Relaxed structures from a DFT study of these cases:
- Sn on Zn's site with added H near the interface of amorphous Al2O3 on amorphous InGaZn4O7
- Sn on Zn's site near the interface of amorphous Al2O3 on amorphous InGaZn4O7

They can include metastable forms and reference structures, such as a clean host or a free molecule. Learned potentials proposed many of the starting structures, and made any amorphous part.

A periodic cell (Al52Ga11In11O155SnZn43, charge +2), relaxed in r2SCAN:
273
Lattice="11 0 0 0 11 0 0 0 25.5228" pbc="T T T"
Al 3.612 1.333 0.044
O 2.179 0.294 0.053
Zn 0.542 1.311 0.145
Zn 3.579 4.336 0.065
O 5.516 3.862 0.174
Zn 2.415 6.819 0.152
O 8.557 7.755 0.202
Al 10.672 4.578 0.337
Zn 10.537 7.892 0.437
Zn 5.084 8.645 0.375
Ga 6.646 0.507 0.499
In 7.549 5.83 0.649
O 6.999 9.737 0.605
O 3.195 8.777 0.766
Zn 8.616 2.347 1.391
O 2.994 5.584 1.447
O 5.995 7.2 1.444
O 3.946 1.873 1.709
O 10.414 1.573 1.807
O 6.854 1.377 2.125
O 7.734 3.991 2.074
O 10.818 4.467 2.136
O 0.779 7.62 2.148
In 7.712 8.45 2.138
In 5.684 3.19 2.27
Zn 4.456 6.505 2.383
Zn 1.307 5.739 2.495
Zn 2.314 8.847 2.543
O 8.67 6.619 2.621
Zn 10.627 10.897 2.704
Ga 3.023 0.933 3.007
O 9.481 9.383 3.001
O 1.631 10.661 3.003
Zn 0.324 2.782 3.152
O 4.886 4.866 3.345
Zn 10.41 7.674 3.545
In 8.926 4.816 3.636
O 3.752 7.893 3.624
O 6.898 9.547 3.71
Zn 6.323 0.542 3.78
O 2.142 2.387 3.835
O 4.373 10.94 3.811
O 1.891 5.441 4.403
Zn 5.166 8.986 4.439
O 5.359 2.454 4.468
In 3.402 3.864 4.649
Ga 8.632 10.021 4.645
O 10.185 3.373 4.714
O 10.248 0.218 4.766
Zn 5.739 5.789 4.857
O 0.914 8.445 4.897
Zn 2.517 7.241 4.989
Zn 1.022 10.413 4.965
O 9.931 6.332 5.072
O 7.548 5.012 5.289
O 7.602 0.423 5.369
Zn 4.378 0.79 5.564
O 6.404 7.425 5.59
In 0.35 4.83 5.757
Zn 9.432 1.617 5.899
Ga 8.178 6.857 5.938
O 8.949 8.688 5.882
O 2.477 0.25 6.104
O 4.621 4.704 6.089
In 6.443 3.273 6.196
O 4.824 9.719 6.294
O 1.834 3.59 6.649
In 10.786 8.011 6.635
O 3.124 7.641 6.807
Zn 1.514 1.672 6.966
Zn 6.65 10.895 6.975
O 5.384 1.455 7.077
O 8.189 2.456 7.141
Zn 5.71 8.19 7.291
Sn 2.97 9.589 7.259
O 0.531 6.186 7.427
O 10.724 1.471 7.572
O 0.941 9.495 7.581
O 8.697 6.903 7.777
Zn 4.659 5.143 7.971
O 6.219 4.041 8.214
Zn 2.276 6.702 8.276
O 6.75 9.6 8.395
Zn 9.73 2.87 8.546
Ga 1.97 3.804 8.527
O 5.569 6.767 8.548
Zn 4.262 1.284 8.642
Zn 0.115 10.904 8.688
Zn 7.03 2.407 8.831
O 2.531 2.075 8.864
Zn 7.284 5.632 8.876
Zn 10.194 5.734 8.946
O 3.776 10.337 8.906
O 3.103 5.1 9.129
O 8.768 4.458 9.338
In 8.382 8.527 9.255
O 0.374 4.009 9.379
O 9.566 10.174 9.646
O 2.344 7.772 9.815
O 5.728 1.357 9.948
O 8.583 2.046 10.068
O 10.408 7.183 10.22
Zn 5.728 10.249 10.152
O 1.184 10.974 10.316
O 7.516 7.068 10.443
Zn 5.515 7.26 10.417
Ga 8.609 0.381 10.809
In 2.832 9.596 10.771
In 2.158 1.702 11.022
Ga 1.059 7.271 11.027
Ga 8.432 3.686 11.124
O 4.773 8.857 11.224
O 6.601 3.911 11.322
Zn 3.462 5.1 11.264
O 7.3 10.23 11.266
Ga 5.425 2.474 11.4
O 3.717 3.177 11.428
Zn 0.41 4.407 11.358
Zn 10.788 9.988 11.468
O 3.558 0.319 11.778
O 9.615 4.957 11.829
Zn 8.968 6.941 11.771
O 1.698 5.782 12.002
O 4.937 6.144 11.955
O 1.204 8.796 12.046
O 0.718 2.682 12.145
O 9.775 0.438 12.203
O 9.437 8.658 12.626
Zn 6.472 5.301 12.777
O 8.453 2.654 12.863
Zn 4.76 7.843 13.006
Zn 7.783 9.585 13.042
O 5.673 1.606 13.104
Ga 10.188 2.009 13.15
Al 4.158 0.528 13.404
O 8.01 6.235 13.598
Zn 0.02 8.569 13.718
Zn 9.674 5.274 13.799
O 3.017 7.535 13.859
Al 2.007 6.077 14.031
Ga 7.125 2.425 14.114
Zn 4.323 3.269 14.098
O 6.364 8.329 14.091
O 3.206 1.675 14.223
Zn 1.578 2.694 14.156
O 2.727 4.432 14.198
O 0.216 6.654 14.207
O 6.186 4.07 14.326
O 4.244 9.979 14.316
O 0.239 1.228 14.385
O 10.507 3.7 14.389
O 7.221 10.649 14.588
O 1.252 9.617 14.825
Al 2.872 8.915 14.941
Al 7.584 7.311 14.974
Al 5.802 9.767 15.255
Al 0.377 10.992 15.546
O 7.812 1.895 15.752
O 9.078 7.813 15.818
O 9.72 10.413 15.938
Al 8.141 0.186 15.969
O 4.342 5.691 16
O 1.81 6.005 15.964
Al 0.17 6.71 16.047
O 4.585 3.24 16.148
Al 10.749 3.759 16.113
Al 2.951 4.446 16.142
Al 5.898 4.779 16.062
O 1.491 3.251 16.244
O 6.818 6.375 16.224
O 5.331 0.158 16.541
O 10.098 5.404 16.573
O 3.2 8.411 16.585
O 6.402 8.904 16.692
O 7.394 4.149 16.979
Al 9.738 8.963 16.967
O 0.909 0.528 17.051
Al 4.835 1.779 17.107
O 0.339 8.19 17.06
O 9.847 2.848 17.249
Al 3.525 6.493 17.413
Al 1.612 1.992 17.527
Al 7.955 2.521 17.533
Al 8.548 5.36 17.542
O 7.741 0.038 17.716
Al 6.428 7.46 17.798
Al 1.93 8.652 17.824
O 3.281 1.534 17.935
O 3.062 4.729 17.924
Al 6.088 10.249 17.973
O 6.158 2.333 18.203
O 5.033 6.548 18.436
O 7.79 6.602 18.563
O 2.425 7.197 18.623
O 9.472 9.429 18.665
O 2.212 10.035 18.837
O 1.089 2.935 18.921
O 8.775 1.907 19.114
Al 10.193 3.069 19.11
O 9.174 4.575 19.095
O 5.978 8.82 19.072
Al 8.94 0.144 19.245
Al 3.322 0.342 19.248
O 5.084 0.131 19.315
Al 2.498 4.177 19.475
Al 5.736 3.098 19.719
O 3.933 3.105 20.11
O 6.452 4.69 20.058
O 1.132 5.288 20.066
Al 5.188 5.929 20.086
O 0.72 8.404 20.149
Al 9.993 8.501 20.064
Al 8.181 5.619 20.152
O 10.671 0.249 20.267
Al 2.013 6.956 20.328
Al 1.178 10.137 20.418
O 9.333 6.988 20.476
O 3.566 5.582 20.646
Al 5.033 8.646 20.567
O 7.748 10.802 20.559
Al 6.096 0.341 20.844
O 2.444 0.42 20.792
O 10.531 3.031 20.954
O 3.299 8.342 20.974
O 5.902 2.063 21.148
O 5.841 7.161 21.201
Al 0.56 4.371 21.427
Al 10.737 1.426 21.673
O 9.509 9.184 21.653
O 5.292 9.989 21.662
Al 4.263 2.624 21.848
O 8.352 5.547 22.033
O 2.167 3.775 22.076
O 1.815 6.632 22.143
Al 9.008 7.298 22.194
Al 8.393 10.483 22.232
O 0.951 10.054 22.366
O 9.229 1.125 22.53
Al 3.277 5.34 22.511
Al 2.349 0.311 22.579
Al 2.95 8.086 22.734
O 3.956 1.149 22.787
O 4.702 4.08 22.824
O 6.831 0.32 23.019
O 1.059 1.6 22.958
O 10.776 4.822 22.975
O 7.621 7.928 23.028
Al 5.957 7.226 23.09
O 4.187 6.848 23.183
Al 8.944 4.578 23.339
O 10.404 7.496 23.3
O 7.544 3.378 23.406
Al 10.603 9.314 23.378
Al 5.068 10.57 23.387
O 3.251 9.851 23.505
Al 7.894 1.659 23.551
Al 0.776 6.362 23.644
Al 1.632 3.254 23.777
O 8.955 9.949 23.907
Al 6.031 4.212 23.999
O 2.298 5.112 24.125
O 5.755 8.877 24.108
O 6.502 5.88 24.23
O 1.897 7.884 24.203
Al 7.699 8.888 24.567
O 2.995 2.717 24.772
Al 2.107 9.557 25.019
O 5.043 0.406 25.102
O 0.379 3.156 25.104
O 9.059 4.736 25.131
O 0.282 9.556 25.105
O 8.018 1.484 25.285
O 0.361 6.141 25.444

A periodic cell (Al52Ga11In11O155SnZn43, charge +2), relaxed in r2SCAN:
273
Lattice="11 0 0 0 11 0 0 0 25.5228" pbc="T T T"
O 2.148 0.256 0.031
Zn 0.513 1.278 0.096
Al 3.586 1.286 0.061
Zn 3.551 4.306 0.081
O 5.486 3.833 0.173
Zn 2.349 6.784 0.166
O 8.521 7.704 0.193
Al 10.636 4.548 0.329
Zn 5.041 8.601 0.351
Ga 6.613 0.449 0.504
Zn 10.489 7.874 0.476
In 7.517 5.786 0.649
O 6.942 9.676 0.573
O 3.154 8.734 0.768
Zn 8.606 2.234 1.389
O 2.921 5.539 1.443
O 5.942 7.147 1.411
O 3.941 1.763 1.736
O 10.416 1.503 1.769
O 7.741 3.915 2.011
O 6.847 1.294 2.126
O 10.78 4.397 2.134
In 7.637 8.407 2.121
O 0.704 7.565 2.186
In 5.705 3.128 2.253
Zn 4.406 6.452 2.343
Zn 1.25 5.692 2.526
Zn 2.27 8.763 2.547
O 8.579 6.564 2.647
Zn 10.677 10.835 2.697
O 9.41 9.414 2.809
Ga 3.017 0.845 3.05
Zn 0.319 2.671 3.112
O 1.64 10.562 3.063
O 4.829 4.801 3.271
Zn 10.26 7.66 3.544
In 8.952 4.69 3.558
O 3.716 7.817 3.607
O 6.804 9.537 3.664
Zn 6.249 0.551 3.841
O 2.109 2.282 3.847
O 4.304 10.894 3.968
O 5.449 2.447 4.369
O 1.894 5.289 4.385
Zn 5.171 8.829 4.467
Ga 8.6 9.967 4.51
In 3.425 3.727 4.596
O 10.285 0.059 4.75
O 10.142 3.155 4.684
Zn 5.671 5.694 4.774
Zn 2.458 7.126 4.923
O 0.866 8.3 4.923
O 9.985 6.024 5
Zn 1.012 10.232 5.046
O 7.497 4.88 5.165
O 7.69 0.395 5.287
O 8.96 8.327 5.272
O 6.332 7.318 5.529
In 0.374 4.577 5.707
Ga 8.107 6.662 5.706
Zn 4.321 0.385 5.792
Zn 9.479 1.526 5.848
O 4.593 4.617 6.043
In 6.39 3.199 6.17
O 4.81 9.508 6.357
In 10.625 7.717 6.5
O 2.308 10.786 6.495
O 1.863 3.374 6.629
O 2.962 7.475 6.753
O 5.334 1.413 7.001
Zn 7.093 0.308 7.166
Zn 1.582 1.467 7.153
O 8.041 2.15 7.231
Zn 6.118 8.314 7.262
O 0.484 5.949 7.388
O 8.623 6.843 7.53
O 10.708 1.423 7.564
Sn 3.206 9.252 7.57
Zn 4.727 5.324 7.829
O 10.461 9.239 7.796
O 6.294 4.194 8.099
Zn 2.162 6.543 8.216
O 7.028 9.745 8.338
Ga 2.037 3.761 8.464
O 5.549 6.941 8.497
Zn 4.386 1.321 8.665
Zn 9.832 2.748 8.673
Zn 7.368 5.767 8.75
Zn 10.929 10.842 8.737
O 2.637 2.067 8.9
Zn 10.233 5.604 8.908
Zn 7.128 2.695 8.962
O 3.17 5.095 9.008
In 8.801 8.6 9.006
O 4.032 10.363 9.002
O 8.767 4.425 9.293
O 2.223 8.22 9.271
O 0.439 3.886 9.365
O 5.834 1.518 9.934
O 10.401 7.208 10.011
O 9.493 10.32 9.997
Zn 5.897 10.214 10.097
O 8.674 2.122 10.213
O 1.219 0.046 10.252
O 7.657 7.245 10.25
Zn 5.681 7.326 10.392
Ga 1.075 7.446 10.672
In 2.913 9.729 10.794
In 2.167 1.797 11.02
Ga 8.529 0.503 11.06
Ga 8.494 3.777 11.174
Zn 3.558 5.184 11.154
O 4.781 8.854 11.209
O 6.655 3.991 11.322
Zn 0.498 4.486 11.312
Ga 5.466 2.549 11.412
O 1.772 5.923 11.418
O 3.76 3.271 11.479
Zn 10.828 10.152 11.526
O 7.095 10.539 11.552
Zn 8.992 7.033 11.664
O 3.574 0.436 11.8
O 9.693 5.074 11.782
O 5.025 6.208 11.914
O 1.254 8.819 11.872
O 0.733 2.768 12.174
O 9.767 0.494 12.423
O 9.492 8.664 12.629
Zn 6.523 5.36 12.795
O 8.48 2.792 12.927
Zn 4.806 7.892 12.985
O 5.693 1.726 13.138
Zn 7.839 9.601 13.088
Ga 10.206 2.12 13.238
Al 4.209 0.627 13.417
O 8.066 6.287 13.595
Zn 0.142 8.531 13.613
Zn 9.763 5.38 13.762
O 3.078 7.619 13.909
Zn 4.324 3.369 14.049
O 6.395 8.356 14.104
O 3.229 1.761 14.226
Ga 7.137 2.513 14.153
Zn 1.603 2.772 14.165
O 6.178 4.152 14.346
O 2.711 4.521 14.252
O 0.369 6.68 14.275
O 4.29 10.065 14.297
O 10.537 3.804 14.416
Al 2.177 6.2 14.401
O 0.252 1.364 14.497
O 7.238 10.677 14.619
O 1.269 9.703 14.705
Al 2.903 9.058 14.936
Al 7.614 7.334 14.988
Al 5.827 9.798 15.268
Al 0.378 0.017 15.527
O 7.813 1.937 15.773
O 9.133 7.793 15.85
O 9.722 10.442 15.933
Al 8.149 0.228 15.987
O 4.304 5.687 16.029
Al 10.767 3.785 16.144
Al 5.905 4.825 16.079
Al 0.146 6.777 16.113
O 4.59 3.244 16.158
Al 3.019 4.347 16.242
O 1.847 6.091 16.177
O 6.781 6.421 16.209
O 1.509 3.264 16.291
O 5.336 0.172 16.558
O 10.134 5.428 16.633
O 3.198 8.565 16.573
O 6.435 8.928 16.704
O 0.947 0.483 17.047
O 7.404 4.188 16.982
Al 9.743 9.009 16.977
Al 4.838 1.782 17.128
O 0.362 8.281 17.062
O 9.854 2.865 17.265
Al 3.468 6.44 17.467
Al 1.6 1.965 17.553
Al 7.952 2.553 17.555
Al 8.576 5.366 17.58
O 7.744 0.06 17.729
Al 6.404 7.471 17.799
Al 1.959 8.719 17.825
O 3.282 1.542 17.951
O 3.094 4.684 18.001
Al 6.089 10.265 17.992
O 6.16 2.361 18.209
O 5.014 6.539 18.434
O 7.766 6.6 18.564
O 2.42 7.244 18.633
O 9.456 9.437 18.674
O 2.225 10.06 18.89
O 1.081 2.904 18.952
O 8.768 1.917 19.125
Al 10.191 3.067 19.136
O 9.161 4.571 19.122
O 5.934 8.823 19.067
O 5.095 0.163 19.335
Al 8.932 0.153 19.261
Al 3.329 0.376 19.297
Al 2.497 4.147 19.551
Al 5.73 3.08 19.745
O 3.926 3.049 20.145
O 6.431 4.681 20.063
O 1.106 5.284 20.057
Al 5.163 5.913 20.084
Al 9.974 8.501 20.071
Al 8.15 5.617 20.165
O 0.7 8.41 20.163
O 10.656 0.254 20.276
Al 1.973 6.964 20.33
Al 1.165 10.144 20.442
O 9.314 6.983 20.472
O 3.546 5.539 20.646
Al 4.997 8.63 20.566
O 7.741 10.787 20.562
O 2.424 0.436 20.829
Al 6.098 0.327 20.888
O 10.509 3.027 20.975
O 3.271 8.313 20.985
O 5.917 2.056 21.176
O 5.814 7.146 21.191
Al 0.524 4.386 21.435
Al 10.722 1.421 21.693
O 9.491 9.172 21.658
O 5.253 9.971 21.655
Al 4.276 2.583 21.875
O 8.322 5.538 22.026
O 2.124 3.768 22.065
O 1.784 6.603 22.14
Al 8.989 7.287 22.192
Al 8.38 10.463 22.239
O 0.919 10.055 22.383
O 9.209 1.107 22.54
Al 3.246 5.311 22.515
Al 2.326 0.295 22.611
Al 2.929 8.051 22.742
O 3.945 1.119 22.809
O 4.669 4.049 22.837
O 6.803 0.294 22.988
O 1.04 1.588 22.982
O 10.734 4.829 22.974
O 7.593 7.909 23.015
Al 5.931 7.197 23.082
O 4.162 6.808 23.174
Al 8.907 4.568 23.336
O 10.379 7.482 23.297
O 7.514 3.359 23.401
Al 10.578 9.294 23.393
Al 5.036 10.529 23.39
Al 7.859 1.639 23.543
O 3.222 9.815 23.505
Al 0.739 6.344 23.648
Al 1.619 3.24 23.785
O 8.925 9.923 23.914
Al 6.003 4.186 24.005
O 2.268 5.078 24.125
O 5.711 8.837 24.082
O 6.48 5.852 24.216
O 1.869 7.849 24.201
Al 7.674 8.846 24.564
O 2.968 2.682 24.799
Al 2.075 9.518 25.021
O 5.013 0.362 25.097
O 0.35 3.137 25.091
O 9.031 4.72 25.119
O 0.254 9.517 25.115
O 7.969 1.435 25.268
O 0.323 6.118 25.449

A periodic cell (Al52Ga11In11O155SnZn43, charge +2), relaxed in HSE06:
273
Lattice="11 0 0 0 11 0 0 0 25.5228" pbc="T T T"
O 2.178 0.283 0.018
Al 3.613 1.317 0.029
Zn 0.553 1.319 0.126
Zn 3.586 4.313 0.059
Zn 2.417 6.807 0.116
O 5.521 3.85 0.164
O 8.562 7.758 0.203
Al 10.678 4.581 0.321
Zn 10.545 7.89 0.422
Zn 5.091 8.648 0.352
Ga 6.649 0.501 0.474
In 7.568 5.845 0.639
O 6.998 9.731 0.584
O 3.193 8.763 0.731
Zn 8.62 2.329 1.37
O 2.997 5.581 1.42
O 6.006 7.205 1.421
O 3.954 1.857 1.691
O 10.431 1.571 1.794
O 6.863 1.375 2.087
O 7.761 3.997 2.054
O 10.825 4.466 2.121
O 0.774 7.61 2.143
In 7.704 8.459 2.128
In 5.722 3.197 2.254
Zn 4.458 6.51 2.349
Zn 1.318 5.734 2.477
Zn 2.313 8.84 2.508
O 8.644 6.622 2.632
Zn 10.647 10.901 2.705
Ga 3.048 0.943 3.013
O 9.476 9.389 2.97
O 1.666 10.66 2.991
Zn 0.326 2.789 3.14
O 4.907 4.887 3.313
Zn 10.398 7.679 3.532
In 8.91 4.816 3.634
O 3.742 7.882 3.599
O 6.896 9.555 3.696
Zn 6.327 0.604 3.788
O 2.162 2.4 3.822
O 4.392 10.974 3.833
O 5.452 2.514 4.391
O 1.896 5.407 4.39
Zn 5.172 8.967 4.408
In 3.448 3.86 4.577
Ga 8.643 10.018 4.611
O 10.288 0.201 4.745
O 10.17 3.362 4.722
Zn 5.764 5.774 4.855
O 0.909 8.422 4.893
Zn 1.042 10.385 4.939
Zn 2.52 7.222 4.969
O 9.933 6.3 5.059
O 7.687 0.471 5.277
O 7.561 4.981 5.308
O 6.425 7.421 5.58
Zn 4.364 0.554 5.661
In 0.366 4.814 5.742
O 8.976 8.67 5.829
Zn 9.449 1.637 5.857
Ga 8.186 6.857 5.914
O 4.6 4.697 6.057
O 2.411 0.18 6.166
In 6.38 3.257 6.197
O 4.658 9.6 6.253
In 10.786 7.973 6.609
O 1.785 3.574 6.684
O 2.982 7.56 6.829
O 5.319 1.461 7.025
Zn 1.504 1.662 6.98
Zn 7.022 0.325 7.126
O 8.014 2.192 7.221
Zn 5.809 8.354 7.257
Sn 2.895 9.493 7.294
O 0.459 6.142 7.433
O 10.689 1.466 7.572
O 0.885 9.417 7.641
O 8.683 6.949 7.764
Zn 4.665 5.285 7.907
O 6.227 4.143 8.156
Zn 2.175 6.665 8.326
O 6.829 9.775 8.324
Ga 1.983 3.791 8.542
O 5.599 6.891 8.5
Zn 4.251 1.242 8.615
Zn 9.775 2.812 8.645
Zn 0.1 10.877 8.691
Zn 7.316 5.7 8.826
O 2.53 2.064 8.886
O 3.748 10.299 8.886
Zn 7.011 2.598 8.961
Zn 10.193 5.71 8.985
O 3.125 5.094 9.105
In 8.351 8.579 9.198
O 8.753 4.423 9.318
O 0.398 3.989 9.429
O 9.551 10.176 9.673
O 2.362 7.755 9.848
O 5.705 1.402 9.941
O 8.591 2.058 10.124
Zn 5.735 10.296 10.156
O 10.454 7.137 10.263
O 1.186 10.972 10.316
O 7.542 7.122 10.405
Zn 5.523 7.29 10.392
Ga 8.615 0.386 10.844
In 2.833 9.602 10.765
In 2.154 1.698 11.027
Ga 1.089 7.267 11.073
Ga 8.438 3.685 11.172
O 4.779 8.884 11.209
O 6.602 3.883 11.328
Zn 3.481 5.106 11.255
O 7.281 10.279 11.297
Ga 5.396 2.461 11.429
O 3.704 3.18 11.446
Zn 0.424 4.403 11.406
Zn 10.792 9.98 11.472
O 3.553 0.323 11.785
O 9.613 4.954 11.838
Zn 8.98 6.966 11.75
O 4.961 6.164 11.928
O 1.722 5.774 12.034
O 1.22 8.807 12.06
O 9.794 0.442 12.217
O 0.725 2.663 12.166
O 9.447 8.668 12.636
Zn 6.463 5.296 12.788
O 8.459 2.65 12.901
Zn 4.757 7.861 12.993
O 5.663 1.605 13.124
Zn 7.783 9.585 13.054
Ga 10.194 2.003 13.174
Al 4.148 0.523 13.415
O 8.005 6.245 13.596
Zn 0.03 8.569 13.736
Zn 9.676 5.293 13.815
O 3.027 7.537 13.878
Ga 7.121 2.418 14.139
Zn 4.317 3.253 14.135
Al 2.026 6.075 14.06
O 6.365 8.338 14.091
O 3.2 1.664 14.231
Zn 1.577 2.689 14.178
O 2.732 4.428 14.228
O 0.234 6.658 14.23
O 6.182 4.062 14.335
O 4.243 9.979 14.329
O 0.221 1.239 14.43
O 10.518 3.718 14.399
O 7.224 10.649 14.605
O 1.256 9.629 14.845
Al 7.572 7.313 14.979
Al 2.87 8.917 14.959
Al 5.805 9.769 15.263
Al 0.375 10.995 15.575
O 7.809 1.885 15.773
O 9.06 7.818 15.824
Al 8.136 0.177 15.992
O 4.34 5.677 16.014
O 1.823 6.003 15.985
O 9.719 10.411 15.956
Al 10.759 3.765 16.12
Al 5.897 4.775 16.072
Al 0.189 6.704 16.065
O 4.595 3.229 16.17
Al 2.956 4.437 16.162
O 6.797 6.375 16.216
O 1.496 3.251 16.261
O 5.338 0.156 16.553
O 10.106 5.41 16.582
O 3.191 8.405 16.597
O 6.392 8.897 16.694
O 7.4 4.153 16.976
Al 9.731 8.954 16.971
O 0.907 0.538 17.073
Al 4.846 1.771 17.132
O 0.335 8.185 17.065
O 9.847 2.872 17.255
Al 3.519 6.484 17.419
Al 1.619 1.995 17.543
Al 7.963 2.531 17.539
Al 8.564 5.344 17.555
O 7.74 0.014 17.73
Al 6.424 7.449 17.793
Al 1.924 8.641 17.835
O 3.287 1.526 17.946
O 3.067 4.721 17.938
Al 6.09 10.237 17.979
O 6.171 2.338 18.215
O 5.028 6.548 18.438
O 7.787 6.587 18.553
O 2.416 7.183 18.624
O 9.479 9.423 18.666
O 2.214 10.025 18.84
O 1.093 2.937 18.93
O 8.79 1.893 19.098
Al 10.199 3.064 19.113
O 9.171 4.566 19.107
O 5.98 8.81 19.07
Al 8.943 0.133 19.244
O 5.088 0.126 19.314
Al 3.326 0.327 19.25
Al 2.507 4.175 19.488
Al 5.738 3.098 19.727
O 3.94 3.104 20.116
O 6.45 4.691 20.059
O 1.136 5.28 20.069
Al 5.188 5.928 20.085
O 0.723 8.4 20.147
Al 9.997 8.5 20.065
Al 8.176 5.619 20.151
O 10.67 0.24 20.264
Al 2.018 6.945 20.328
Al 1.176 10.134 20.417
O 9.317 6.995 20.466
O 3.569 5.572 20.644
Al 5.039 8.638 20.563
O 7.753 10.799 20.556
Al 6.103 0.338 20.847
O 2.442 0.412 20.787
O 10.535 3.018 20.952
O 3.308 8.326 20.965
O 5.904 2.06 21.148
O 5.844 7.155 21.199
Al 0.566 4.357 21.423
O 9.51 9.179 21.65
Al 10.745 1.413 21.669
O 5.293 9.984 21.651
Al 4.266 2.62 21.849
O 8.361 5.545 22.023
O 2.174 3.768 22.068
O 1.824 6.62 22.133
Al 9.008 7.295 22.185
Al 8.399 10.482 22.226
O 0.944 10.064 22.358
O 9.234 1.119 22.523
Al 3.28 5.332 22.506
Al 2.348 0.308 22.572
Al 2.962 8.072 22.72
O 3.955 1.141 22.776
O 4.706 4.071 22.827
O 1.063 1.6 22.947
O 6.833 0.319 22.996
O 10.779 4.818 22.963
O 7.627 7.913 23.03
Al 5.963 7.218 23.085
O 4.193 6.836 23.177
Al 8.948 4.582 23.333
O 10.408 7.488 23.28
O 7.554 3.379 23.4
Al 10.605 9.304 23.364
Al 5.067 10.562 23.372
Al 7.895 1.658 23.53
O 3.253 9.841 23.481
Al 0.777 6.355 23.624
Al 1.637 3.254 23.767
O 8.955 9.941 23.895
Al 6.04 4.207 23.997
O 2.304 5.105 24.113
O 5.759 8.872 24.085
O 6.509 5.873 24.229
O 1.896 7.88 24.171
Al 7.703 8.88 24.558
O 2.987 2.702 24.768
Al 2.106 9.548 24.988
O 5.044 0.395 25.082
O 0.382 3.162 25.087
O 9.067 4.748 25.12
O 0.286 9.542 25.083
O 8.018 1.476 25.257
O 0.368 6.14 25.423
